Relaxed structures: I4/mmm MoSi2(110) on Cmcm HfTe5(010)

6 cells of MoSi2(110) on 2 of HfTe5(010), with [3-3-1] along [100]; the film is strained by +2.1% and +1.2% in the plane and −0.4% along its normal. The learned potential PET-MAD placed the film on the substrate, for up to three pairs of terminations. DFT then relaxed up to 6 Å on each side of the interface, with the rest of the substrate held and the rest of the film rigid, and the same atoms of each slab alone.

The interface (8 Hf, 36 Mo, 72 Si and 40 Te atoms), relaxed in r2SCAN+rVV10:
156
Lattice="7.989 0 0 0 13.7101 0 0 0 40.32" pbc="T T F"
Te 1.99 4.798 7.149
Te 5.984 4.798 7.149
Te 1.994 2.042 7.159
Te 5.989 2.042 7.159
Te 0 10.295 8.486
Te 3.994 10.295 8.486
Hf 3.989 3.43 8.839
Hf 7.984 3.43 8.839
Te 1.992 7.726 9.183
Te 5.986 7.726 9.183
Te 1.989 12.84 9.184
Te 5.984 12.84 9.184
Te 3.992 0.887 10.381
Te 7.986 0.887 10.381
Te 3.987 5.972 10.38
Te 7.981 5.972 10.38
Hf 1.999 10.283 10.692
Hf 5.994 10.283 10.692
Te 1.993 3.442 11.031
Te 5.987 3.442 11.031
Te 0 8.903 12.375
Te 3.994 8.903 12.375
Te 0 11.662 12.375
Te 3.994 11.662 12.375
Te 0 2.048 14.481
Te 3.994 2.048 14.481
Te 0 4.807 14.481
Te 3.994 4.807 14.481
Te 1.966 10.287 15.875
Te 5.969 10.285 15.942
Hf 1.996 3.43 16.091
Hf 5.99 3.429 16.11
Te 3.953 7.708 16.51
Te 0.006 7.75 16.494
Te 3.952 12.822 16.49
Te 0.006 12.859 16.515
Te 2.004 0.992 17.643
Te 1.976 5.868 17.65
Te 5.981 0.943 17.659
Te 5.985 5.917 17.658
Hf 0.014 10.309 18.085
Hf 3.911 10.263 18.072
Te 3.997 3.445 18.361
Te 7.978 3.417 18.358
Te 5.952 8.72 19.539
Te 5.944 11.854 19.538
Te 1.866 8.629 19.676
Te 2.05 11.938 19.682
Mo 1.902 10.282 22.021
Si 7.249 1.141 22.058
Si 4.561 1.209 22.062
Si 3.248 3.396 22.054
Si 0.555 3.466 22.053
Si 4.555 5.719 22.061
Si 7.241 5.655 22.063
Si 0.52 7.933 22.115
Si 3.29 7.918 22.102
Mo 5.896 8.015 22.135
Si 4.536 10.291 22.113
Si 7.27 10.278 22.107
Si 0.531 12.647 22.121
Si 3.307 12.65 22.102
Mo 5.911 12.554 22.136
Mo 1.907 1.125 22.179
Mo 5.898 3.431 22.152
Mo 1.902 5.737 22.177
Si 2.545 0.034 24.316
Si 5.229 0.008 24.306
Mo 7.877 0.018 24.344
Si 1.246 2.283 24.295
Mo 3.9 2.296 24.334
Si 6.553 2.31 24.292
Si 2.565 4.58 24.295
Si 5.247 4.551 24.293
Mo 7.901 4.565 24.335
Si 1.268 6.827 24.317
Mo 3.925 6.844 24.342
Si 6.573 6.854 24.306
Si 5.251 9.124 24.306
Mo 7.913 9.143 24.327
Si 2.569 9.16 24.282
Si 1.244 11.412 24.289
Mo 3.887 11.429 24.322
Si 6.552 11.447 24.306
Mo 1.907 1.146 26.567
Si 7.233 1.139 26.566
Si 4.56 1.161 26.565
Si 0.569 3.44 26.565
Si 3.244 3.423 26.565
Mo 5.901 3.431 26.568
Mo 1.906 5.717 26.567
Si 4.568 5.725 26.565
Si 7.241 5.702 26.566
Si 0.57 8.014 26.565
Si 3.248 7.99 26.561
Mo 5.904 8.006 26.565
Mo 1.907 10.287 26.56
Si 4.559 10.302 26.559
Si 7.243 10.272 26.562
Si 0.565 12.584 26.561
Si 3.244 12.559 26.566
Mo 5.898 12.568 26.565
Si 2.556 0.022 28.812
Mo 7.899 0.004 28.811
Si 1.254 2.272 28.81
Mo 3.905 2.288 28.811
Si 6.551 2.307 28.812
Si 2.556 4.592 28.812
Si 5.249 4.557 28.81
Mo 7.899 4.574 28.811
Si 1.254 6.842 28.81
Mo 3.905 6.858 28.811
Si 6.551 6.877 28.812
Si 5.249 9.127 28.81
Mo 7.899 9.144 28.811
Si 2.556 9.162 28.812
Si 1.254 11.412 28.81
Mo 3.905 11.429 28.811
Si 6.551 11.447 28.812
Si 5.249 13.697 28.81
Mo 1.909 1.146 31.023
Mo 5.903 3.431 31.023
Mo 1.909 5.716 31.023
Mo 5.903 8.001 31.023
Mo 1.909 10.286 31.023
Mo 5.903 12.571 31.023
Si 7.242 1.134 31.064
Si 4.56 1.161 31.064
Si 0.566 3.446 31.064
Si 3.248 3.419 31.064
Si 4.56 5.731 31.064
Si 7.242 5.704 31.064
Si 0.566 8.016 31.064
Si 3.248 7.989 31.064
Si 4.56 10.301 31.064
Si 7.242 10.274 31.064
Si 0.566 12.586 31.064
Si 3.248 12.559 31.064
Mo 7.904 0.006 33.192
Mo 3.91 2.291 33.192
Mo 7.904 4.576 33.192
Mo 3.91 6.861 33.192
Mo 7.904 9.146 33.192
Mo 3.91 11.431 33.192
Si 2.562 0.025 33.276
Si 1.261 2.272 33.276
Si 6.556 2.311 33.276
Si 2.562 4.596 33.276
Si 5.255 4.557 33.276
Si 1.261 6.842 33.276
Si 6.556 6.881 33.276
Si 5.255 9.127 33.276
Si 2.562 9.166 33.276
Si 1.261 11.412 33.276
Si 6.556 11.451 33.276
Si 5.255 13.697 33.276

The strained slab of I4/mmm MoSi2(110) alone (36 Mo and 72 Si atoms), relaxed in r2SCAN+rVV10:
108
Lattice="7.989 0 0 0 13.7101 0 0 0 25.6" pbc="T T F"
Si 7.266 1.117 7.185
Si 4.504 1.173 7.185
Si 3.271 3.402 7.185
Si 0.51 3.458 7.185
Si 4.504 5.743 7.185
Si 7.266 5.687 7.185
Si 0.51 8.028 7.185
Si 3.271 7.972 7.185
Si 4.504 10.313 7.185
Si 7.266 10.257 7.185
Si 3.271 12.542 7.185
Si 0.51 12.598 7.185
Mo 1.89 1.145 7.262
Mo 5.885 3.43 7.262
Mo 1.891 5.715 7.262
Mo 5.885 8 7.262
Mo 1.891 10.285 7.262
Mo 5.885 12.57 7.262
Si 2.541 0.021 9.401
Mo 7.882 0.002 9.441
Si 1.239 2.268 9.401
Mo 3.888 2.287 9.441
Si 6.536 2.307 9.401
Si 2.541 4.591 9.401
Si 5.234 4.553 9.401
Mo 7.882 4.572 9.441
Si 1.239 6.838 9.401
Mo 3.888 6.857 9.441
Si 6.536 6.877 9.401
Si 5.234 9.123 9.401
Mo 7.882 9.142 9.441
Si 2.541 9.162 9.401
Si 1.239 11.408 9.401
Mo 3.888 11.427 9.441
Si 6.536 11.447 9.401
Si 5.234 13.693 9.401
Mo 1.89 1.145 11.671
Si 7.223 1.135 11.671
Si 4.547 1.155 11.671
Si 0.552 3.439 11.671
Si 3.228 3.42 11.671
Mo 5.885 3.43 11.671
Mo 1.89 5.715 11.671
Si 4.547 5.724 11.671
Si 7.223 5.705 11.671
Si 0.552 8.01 11.671
Si 3.228 7.99 11.671
Mo 5.885 8 11.671
Mo 1.89 10.285 11.671
Si 4.547 10.295 11.671
Si 7.223 10.275 11.671
Si 0.552 12.58 11.671
Si 3.228 12.56 11.671
Mo 5.885 12.57 11.671
Si 2.54 0.02 13.917
Mo 7.883 0.002 13.915
Si 1.238 2.27 13.915
Mo 3.888 2.287 13.915
Si 6.534 2.305 13.917
Si 2.54 4.59 13.917
Si 5.232 4.555 13.915
Mo 7.883 4.572 13.915
Si 1.238 6.84 13.915
Mo 3.888 6.856 13.915
Si 6.534 6.875 13.917
Si 5.232 9.125 13.915
Mo 7.883 9.142 13.915
Si 2.54 9.16 13.917
Si 1.238 11.41 13.915
Mo 3.888 11.427 13.915
Si 6.534 11.445 13.917
Si 5.232 13.695 13.915
Mo 1.892 1.144 16.128
Mo 5.887 3.429 16.128
Mo 1.892 5.714 16.128
Mo 5.887 7.999 16.128
Mo 1.892 10.284 16.128
Mo 5.887 12.569 16.128
Si 7.226 1.132 16.169
Si 4.544 1.159 16.169
Si 0.549 3.444 16.169
Si 3.231 3.417 16.169
Si 4.544 5.729 16.169
Si 7.226 5.702 16.169
Si 0.549 8.014 16.169
Si 3.231 7.987 16.169
Si 4.544 10.299 16.169
Si 7.226 10.272 16.169
Si 0.549 12.584 16.169
Si 3.231 12.557 16.169
Mo 7.888 0.004 18.297
Mo 3.893 2.289 18.297
Mo 7.888 4.574 18.297
Mo 3.893 6.859 18.297
Mo 7.888 9.144 18.297
Mo 3.893 11.429 18.297
Si 2.545 0.024 18.381
Si 1.244 2.27 18.381
Si 6.54 2.308 18.381
Si 2.545 4.593 18.381
Si 5.239 4.555 18.381
Si 1.244 6.84 18.381
Si 6.54 6.879 18.381
Si 5.239 9.125 18.381
Si 2.545 9.164 18.381
Si 1.244 11.41 18.381
Si 6.54 11.449 18.381
Si 5.239 13.695 18.381
